Relaxed structures from a DFT study of an O vacancy near the interface of amorphous HfO2 on amorphous InGaZn4O7

They can include metastable forms and reference structures, such as a clean host or a free molecule. Learned potentials proposed many of the starting structures, and made any amorphous part.

A periodic cell (Ga22Hf80In22O313Zn88), relaxed in HSE06:
525
Lattice="11 11 0 -11 11 0 0 0 26.5684" pbc="T T T"
O -6.553 8.624 0.075
O 4.385 8.584 0.055
O 2.898 6.471 0.612
O -0.058 7.135 0.566
O 3.012 17.503 0.605
O -0.057 18.141 0.612
In 1.48 13.687 0.667
In 1.475 2.544 0.819
O -4.196 9 0.889
O -1.276 9.552 0.923
O -1.305 20.517 0.936
O 6.717 8.993 0.96
Zn 0.127 10.904 0.989
Zn -3.657 7.121 1.11
Zn 0.121 21.819 1.083
Zn -3.711 18.135 1.158
O -4.825 5.556 1.312
Zn -8.112 8.41 1.33
Zn 2.823 8.414 1.325
O 1.847 10.037 1.288
O -4.877 16.56 1.327
O 1.252 4.488 1.441
O -9.128 9.997 1.368
Zn -5.141 12.819 1.438
Zn 5.895 12.81 1.38
O -5.835 10.993 1.487
O 5.153 11 1.498
O 1.435 15.581 1.452
In 7.952 10.525 1.586
In -3.017 10.556 1.565
Zn 4.366 6.06 1.938
O -0.143 12.689 1.924
Zn 4.421 17.024 1.949
O -0.139 1.613 2.024
Zn 3.286 11.143 2.037
Zn -7.686 11.091 2.122
Zn -0.838 7.963 2.197
Zn -0.853 18.947 2.233
O -3.199 12.481 2.26
O 7.804 12.456 2.285
O 2.594 12.95 2.327
O -8.385 12.893 2.449
Zn -5.441 9.201 2.458
Zn 5.479 9.226 2.535
O -5.593 14.235 2.646
O 5.39 14.241 2.569
O -2.116 4.136 2.702
Zn -4.094 4.377 2.708
Ga -1.706 13.409 2.712
O -2.125 15.168 2.687
Zn -4.099 15.401 2.712
Ga -1.709 2.375 2.768
O -2.579 7.267 2.791
O -6.751 7.861 2.792
O 4.17 7.862 2.802
O -2.601 18.271 2.818
Zn 1.448 5.194 3.189
Zn 1.479 16.221 3.222
O 3.426 5.47 3.605
O -3.952 9.992 3.566
O 7.022 9.989 3.596
Zn 0.978 12.898 3.614
O 3.469 16.487 3.63
Zn 0.977 1.871 3.713
O 0.1 6.519 3.672
In -7.286 14.239 3.737
In 3.71 14.235 3.678
O 0.103 17.517 3.693
O -0.735 9.186 3.936
O 3.946 10.618 3.93
O -7.035 10.591 3.977
O -0.724 20.179 3.953
In -1.979 5.722 4.131
In -1.983 16.725 4.143
O 1.711 3.558 4.42
Zn -2.799 8.689 4.418
Zn -5.244 11.243 4.396
Zn 5.739 11.278 4.381
O -1.041 12.902 4.444
O 1.725 14.55 4.405
O -1.053 1.887 4.503
Ga 3.636 7.129 4.518
Zn 8.185 8.698 4.453
Ga 3.704 18.164 4.487
O -3.937 4.899 4.627
O 2.178 8.376 4.604
O -3.936 15.897 4.636
O 2.208 19.358 4.623
Zn -0.861 10.973 4.706
Zn 10.132 10.955 4.735
Ga 0.394 7.956 4.791
Ga 0.416 18.951 4.809
O 1.28 11.358 5.05
O 4.97 13.112 5.027
Ga 2.731 10.077 5.138
O -9.72 11.333 5.099
O -6.031 13.092 5.059
Ga -8.26 10.064 5.177
Zn -4.673 14.382 5.494
Zn 6.321 14.397 5.503
O -2.742 7.212 5.674
O -5.944 7.439 5.674
O 5.035 7.438 5.654
O -2.757 18.21 5.692
Zn 1.007 4.684 5.919
O -0.991 4.966 5.862
Zn 0.998 15.661 5.918
O -1.001 15.958 5.863
Zn -1.462 3.069 6.096
Zn -4.496 6.169 6.091
O 8.881 10.44 6.119
O -2.091 10.464 6.112
Zn -1.462 14.056 6.063
Zn -4.514 17.17 6.079
O 2.301 6.062 6.358
O -4.985 10.875 6.374
O 5.992 10.889 6.367
O 2.251 17.027 6.427
O 0.048 7.935 6.584
Ga 1.184 12.36 6.626
O 0.039 18.939 6.594
Ga 1.178 1.355 6.665
O -3.25 13.439 6.728
O 7.742 13.442 6.739
Zn -5.65 9.014 6.779
Zn 5.337 9.018 6.755
O 3.324 9.601 6.848
Zn -6.348 12.303 6.787
Zn 4.649 12.337 6.769
O 0.432 2.99 6.926
O -7.649 9.613 6.878
Ga -3.323 11.533 6.946
Ga 7.66 11.532 6.943
O 0.422 13.98 6.918
O -5.648 15.55 6.905
O 5.349 15.547 6.914
In -1.558 6.574 7.328
In -1.563 17.564 7.33
Zn -0.837 9.578 7.357
O -8.165 12.179 7.443
O 2.836 12.182 7.416
Zn -0.852 20.574 7.367
Zn 3.679 5.289 7.502
Zn 3.674 16.283 7.511
Zn 1.912 7.582 7.615
O 0.131 0.273 7.726
O 0.164 11.267 7.708
Zn 1.877 18.538 7.666
O -3.373 5.54 8.005
O -3.367 16.527 8.018
O -4.667 8.351 8.369
O 6.323 8.353 8.354
In -4.423 14.671 8.428
In 6.573 14.677 8.438
Ga -8.334 10.453 8.478
Ga 2.662 10.467 8.453
O -5.751 13.032 8.507
O 5.239 13.04 8.504
Zn 0.64 3.893 8.722
O -0.319 5.585 8.73
O -1.612 8.403 8.749
O 7.688 11.266 8.75
Zn 0.641 14.897 8.715
O -0.312 16.595 8.735
O 1.489 9.068 8.84
O -3.298 11.27 8.752
O -1.626 19.398 8.759
O 2.603 4.141 8.925
O 3.492 6.886 8.882
O 3.5 17.885 8.891
O 1.478 20.061 8.851
O 2.601 15.14 8.954
Zn -7.682 13.35 9.22
Zn 3.317 13.35 9.226
Ga 0.262 11.921 9.436
Ga 0.256 0.915 9.457
Zn -6.372 8.351 9.496
Zn 4.624 8.357 9.468
In -4.258 6.47 9.629
O -6.802 10.252 9.613
O 4.194 10.255 9.59
Zn -5.257 11.546 9.628
Zn 5.738 11.544 9.61
In -4.262 17.459 9.627
O -0.296 2.586 9.819
In 7.686 9.347 9.806
In -3.297 9.351 9.806
O 2.056 11.76 9.838
O -0.303 13.587 9.806
O -8.95 11.749 9.851
O -5.641 15.895 10.046
O 5.371 15.899 10.06
In -0.056 8.943 10.279
In -0.078 19.94 10.285
O -0.864 10.875 10.384
O 10.118 10.87 10.392
Zn 8.256 12.35 10.439
Zn -2.733 12.358 10.434
O -3.625 14.125 10.407
O 7.373 14.121 10.408
In 3.314 5.5 10.467
Ga -0.717 5.926 10.466
In 3.326 16.506 10.485
Ga -0.727 16.924 10.469
O -2.562 6.12 10.884
O -4.916 8.005 10.873
O 6.06 7.988 10.859
O -2.569 17.117 10.893
O -6.914 13.083 11.045
O 0.525 7.133 11.063
O -4.084 10.989 11.094
O 6.898 10.986 11.092
O 4.087 13.082 11.054
O 0.503 18.138 11.08
Zn -5.42 14.346 11.372
Zn 5.58 14.345 11.384
O -2.054 8.87 11.484
In -7.661 10.98 11.546
In 3.342 10.973 11.536
O -2.08 19.869 11.493
Zn -2.566 4.267 11.632
Zn -2.569 15.265 11.642
O -0.568 4.555 11.71
O -0.566 15.553 11.708
Zn -0.227 2.625 11.778
Zn -0.226 13.621 11.765
O -9.399 9.817 11.95
O 1.61 9.803 11.937
O 3.714 17.963 12.03
O 2.308 4.597 12.086
O 3.718 6.9 12.087
O 2.328 15.615 12.119
Zn 2.059 7.951 12.167
Zn -1.56 10.617 12.243
Zn 9.428 10.612 12.25
Zn 2.049 18.964 12.162
O -1.91 12.597 12.297
O 9.087 12.593 12.296
Zn -8.237 13.669 12.408
Zn 2.76 13.667 12.401
Zn -2.682 7.393 12.546
Ga 5.174 7.939 12.579
Ga -5.829 7.959 12.585
O 4.72 9.724 12.582
O -6.269 9.753 12.603
Zn -2.69 18.385 12.558
Zn -4.605 10.786 12.949
Zn 6.37 10.781 12.946
O 1.031 1.831 12.977
O 1.035 12.828 12.959
Zn 0.56 5.444 13.08
Zn 0.576 16.438 13.071
O -5.842 15.011 13.178
O 5.157 15.01 13.192
O -4.443 7.033 13.418
O 6.55 7.024 13.43
O -7.272 11.948 13.467
O 3.748 11.918 13.468
O -2.808 4.093 13.556
Zn 3.493 5.114 13.622
O -2.812 15.096 13.566
Zn -9.949 10.857 13.7
Zn 1.058 10.855 13.694
Zn 3.483 16.06 13.7
O 1.401 7.112 13.776
O -4.451 12.616 13.788
O 6.546 12.611 13.794
O 1.402 18.114 13.775
O -1.437 6.651 13.882
O -0.787 9.966 13.883
Ga -2.723 13.266 13.868
Ga 8.273 13.266 13.863
O -1.453 17.654 13.904
O -0.792 20.962 13.887
Zn -4.492 5.091 13.969
Zn -4.502 16.081 14.002
Zn -0.246 8.113 14.344
O -3.804 9.591 14.289
O 7.174 9.593 14.296
Zn -0.248 19.108 14.34
O 2.968 3.206 14.406
O 2.965 14.171 14.395
O -0.061 4.253 14.638
Zn -6.914 10.264 14.612
Zn 4.087 10.252 14.617
O -0.069 15.255 14.62
O -6.473 8.188 14.714
O 4.53 8.202 14.733
Hf -6.181 13.241 14.686
Hf 4.815 13.219 14.703
O -8.801 9.727 14.903
O 2.195 9.716 14.899
Hf 1.149 2.681 14.98
Hf 1.136 13.679 14.979
O -1.7 12.522 15.196
O 9.296 12.511 15.185
Hf -1.712 5.248 15.348
Hf -1.717 16.232 15.349
O 3.123 5.757 15.447
Hf 2.588 7.709 15.421
Hf -2.235 10.324 15.394
Hf 8.747 10.331 15.385
Hf 2.589 18.703 15.412
Hf -4.462 7.845 15.517
Hf 6.518 7.847 15.534
O 3.092 16.747 15.498
O -3.717 5.887 15.606
O 0.976 11.845 15.586
O -10.032 11.854 15.614
O -3.72 16.903 15.63
O -6.214 11.688 16.02
O 4.786 11.674 16.038
O -2.509 8.338 16.12
O 5.095 14.749 16.074
O -5.878 14.773 16.054
O -2.531 19.354 16.135
O -2.801 3.751 16.236
O 0.659 7.92 16.16
O -2.841 14.756 16.234
O 0.654 18.947 16.159
O -0.723 9.976 16.627
O -3.453 11.445 16.572
O 7.546 11.451 16.579
O -0.75 20.988 16.633
O 1.852 3.289 16.8
O 1.837 14.312 16.776
Hf -9.686 10.245 16.859
Hf 1.328 10.262 16.863
O -5.586 6.555 17.009
O 5.408 6.559 17.039
O -5.11 9.1 16.992
O 5.883 9.088 17.029
Hf 3.396 4.621 17.117
O -1.17 6.011 17.126
O -1.163 17.02 17.122
O -8.08 8.73 17.189
O 2.924 8.742 17.191
Hf -2.279 13.075 17.245
Hf 8.741 13.062 17.234
Hf 3.401 15.616 17.194
Hf -4.389 4.703 17.382
Hf -4.388 15.725 17.41
Hf -0.878 8.021 17.479
Hf -0.909 19.032 17.46
Hf -5.147 11.073 17.671
Hf 5.858 11.054 17.692
O -0.741 3.482 18.047
O -0.757 14.49 17.956
O -9.037 11.653 18.077
O 1.964 11.695 18.05
Hf -6.483 7.917 18.163
Hf 4.494 7.914 18.199
O -0.847 1 18.3
O 2.988 6.208 18.34
O -0.842 12.022 18.279
O 7.275 13.848 18.356
O -3.743 13.899 18.374
O 3.022 17.226 18.412
Hf 0.913 2.252 18.485
Hf 0.924 13.298 18.475
O -6.118 15.26 18.501
O 4.937 15.272 18.533
O 0.388 9.354 18.637
O 0.358 20.343 18.633
O -3.295 5.816 18.745
O -3.26 16.842 18.814
O -2.219 8.681 18.93
O -6.238 9.852 18.966
O 4.732 9.853 18.988
O 7.507 11.249 19.044
O -3.486 11.35 19.04
O -2.214 19.602 18.978
O 2.427 14.759 19.111
O 2.309 3.773 19.184
Hf -1.423 5.072 19.178
O 5.108 12.447 19.22
O -5.978 12.452 19.158
Hf -1.331 16.078 19.164
O 0.287 6.806 19.315
O 0.295 17.804 19.384
Hf -1.63 10.639 19.595
Hf 9.363 10.578 19.588
O -5.36 7.41 19.834
O 5.639 7.372 19.862
Hf -6.861 14.155 20.036
Hf 1.848 5.649 20.068
Hf 4.207 14.176 20.096
Hf 1.871 16.584 20.128
Hf -3.324 7.658 20.26
Hf -3.302 18.547 20.302
O -2.307 3.596 20.404
Hf 1.066 8.75 20.388
O 0.689 12.856 20.437
Hf -3.724 13.018 20.373
Hf 7.238 12.96 20.355
O -2.246 14.637 20.363
O 0.162 15.433 20.432
Hf 1.085 19.711 20.369
O 0.661 1.907 20.476
O -8.573 10.24 20.636
O 2.413 10.259 20.647
Hf -6.626 10.946 20.555
Hf 4.362 10.938 20.582
O -0.035 4.626 20.709
O 2.736 7.511 20.685
O 2.711 18.476 20.824
O -2.013 6.366 20.911
O 9.021 12.099 20.864
O -1.939 12.177 20.877
O -0.131 10.301 21.045
O -5.154 14.402 21.023
O -0.096 21.283 21.044
O 5.93 14.416 21.081
O -1.984 17.302 21.093
O -7.661 12.617 21.204
O 3.351 12.636 21.173
O 3.483 4.867 21.264
O -2.656 9.534 21.284
O 8.394 9.466 21.337
O 3.427 15.758 21.323
O -4.823 11.524 21.419
O 6.175 11.468 21.433
Hf -0.895 2.714 21.541
Hf -0.795 13.811 21.478
Hf 4.71 7.349 21.701
Hf -6.272 7.374 21.69
O -6.198 9.426 21.854
O 4.745 9.382 21.892
Hf -9.407 11.679 21.881
Hf 1.589 11.699 21.884
O -0.053 7.926 22.049
O -4.228 7.934 22.141
O 0.05 18.97 22.093
O 6.742 7.921 22.172
O 1.339 5.872 22.329
O 1.31 16.804 22.417
Hf -0.829 5.874 22.462
O -5.274 5.87 22.627
Hf -4.31 9.993 22.633
O -3.317 13.549 22.644
Hf 6.646 9.971 22.675
O 7.752 13.446 22.674
O -5.148 16.844 22.697
O 1.491 3.05 22.797
O 1.421 13.976 22.758
Hf -0.857 17.116 22.758
Hf -1.045 20.82 22.841
O -0.211 1.037 22.947
Hf -1.04 9.899 22.897
Hf -4.774 14.916 22.944
O 1.422 9.695 23.046
O -0.202 12.053 23.004
Hf 6.49 15.048 22.96
Hf 2.686 4.493 23.129
O -9.424 9.708 23.096
O -0.8 15.067 23.102
O -0.791 3.913 23.189
Hf 2.724 15.35 23.233
O -2.737 5.498 23.436
O 3.576 7.309 23.368
O -7.301 7.506 23.421
Hf 1.527 7.659 23.448
Hf 1.684 18.651 23.438
O -6.629 14.373 23.549
O 4.59 14.411 23.545
O 8.305 10.733 23.63
O -2.708 10.909 23.551
O 2.605 11.778 23.685
O -1.997 18.902 23.671
O -2.127 8.299 23.803
O -8.683 11.953 23.848
Hf -3.843 7.093 24.105
Hf -3.908 18.034 24.145
O 5.745 11.526 24.224
O -5.326 11.664 24.285
Hf 0.43 2.381 24.505
O -0.054 6.744 24.496
O -4.863 8.933 24.466
O 6.162 8.857 24.498
Hf 0.295 13.53 24.49
Zn -2.316 15.401 24.532
Hf 7.736 12.443 24.6
Hf -3.325 12.525 24.595
O 0.091 17.749 24.607
O 2.379 5.678 24.794
Hf 4.113 12.803 24.799
O 2.536 16.718 24.768
O -0.306 20.68 24.808
Zn -1.92 4.12 24.892
O -0.264 9.774 24.865
Hf -7.007 12.832 24.91
O -4.192 14.432 24.899
Hf 1.835 10.443 25.01
O 7.156 14.536 24.951
O -1.501 2.046 25.124
Hf -9.2 10.376 25.076
O -1.653 13.442 25.081
O -5.33 6.109 25.246
O 2.431 13.976 25.188
O 5.568 6.1 25.276
O 2.127 8.421 25.251
O 2.127 19.36 25.319
Hf 3.864 7.113 25.441
Hf -7.002 7.158 25.432
O 2.281 2.978 25.478
O -0.094 4.108 25.712
Hf -1.143 8.142 25.674
Hf -1.127 19.082 25.707
O -7.358 10.991 25.782
O 3.666 11.037 25.824
O 0.226 15.094 25.805
O -2.794 7.03 25.923
Hf -5.409 10.202 26.026
O 0.808 12.028 25.956
O -2.879 18.178 25.96
O 0.8 0.898 26.08
Hf 5.563 10.155 26.065
O -3.704 11.418 26.29
O 7.256 11.39 26.318
Zn -5.22 15.382 26.305
Zn 5.912 15.386 26.263
Hf 1.022 5.64 26.362
O 5.051 13.625 26.362
Hf 1.168 16.757 26.369
O -6.142 13.648 26.501
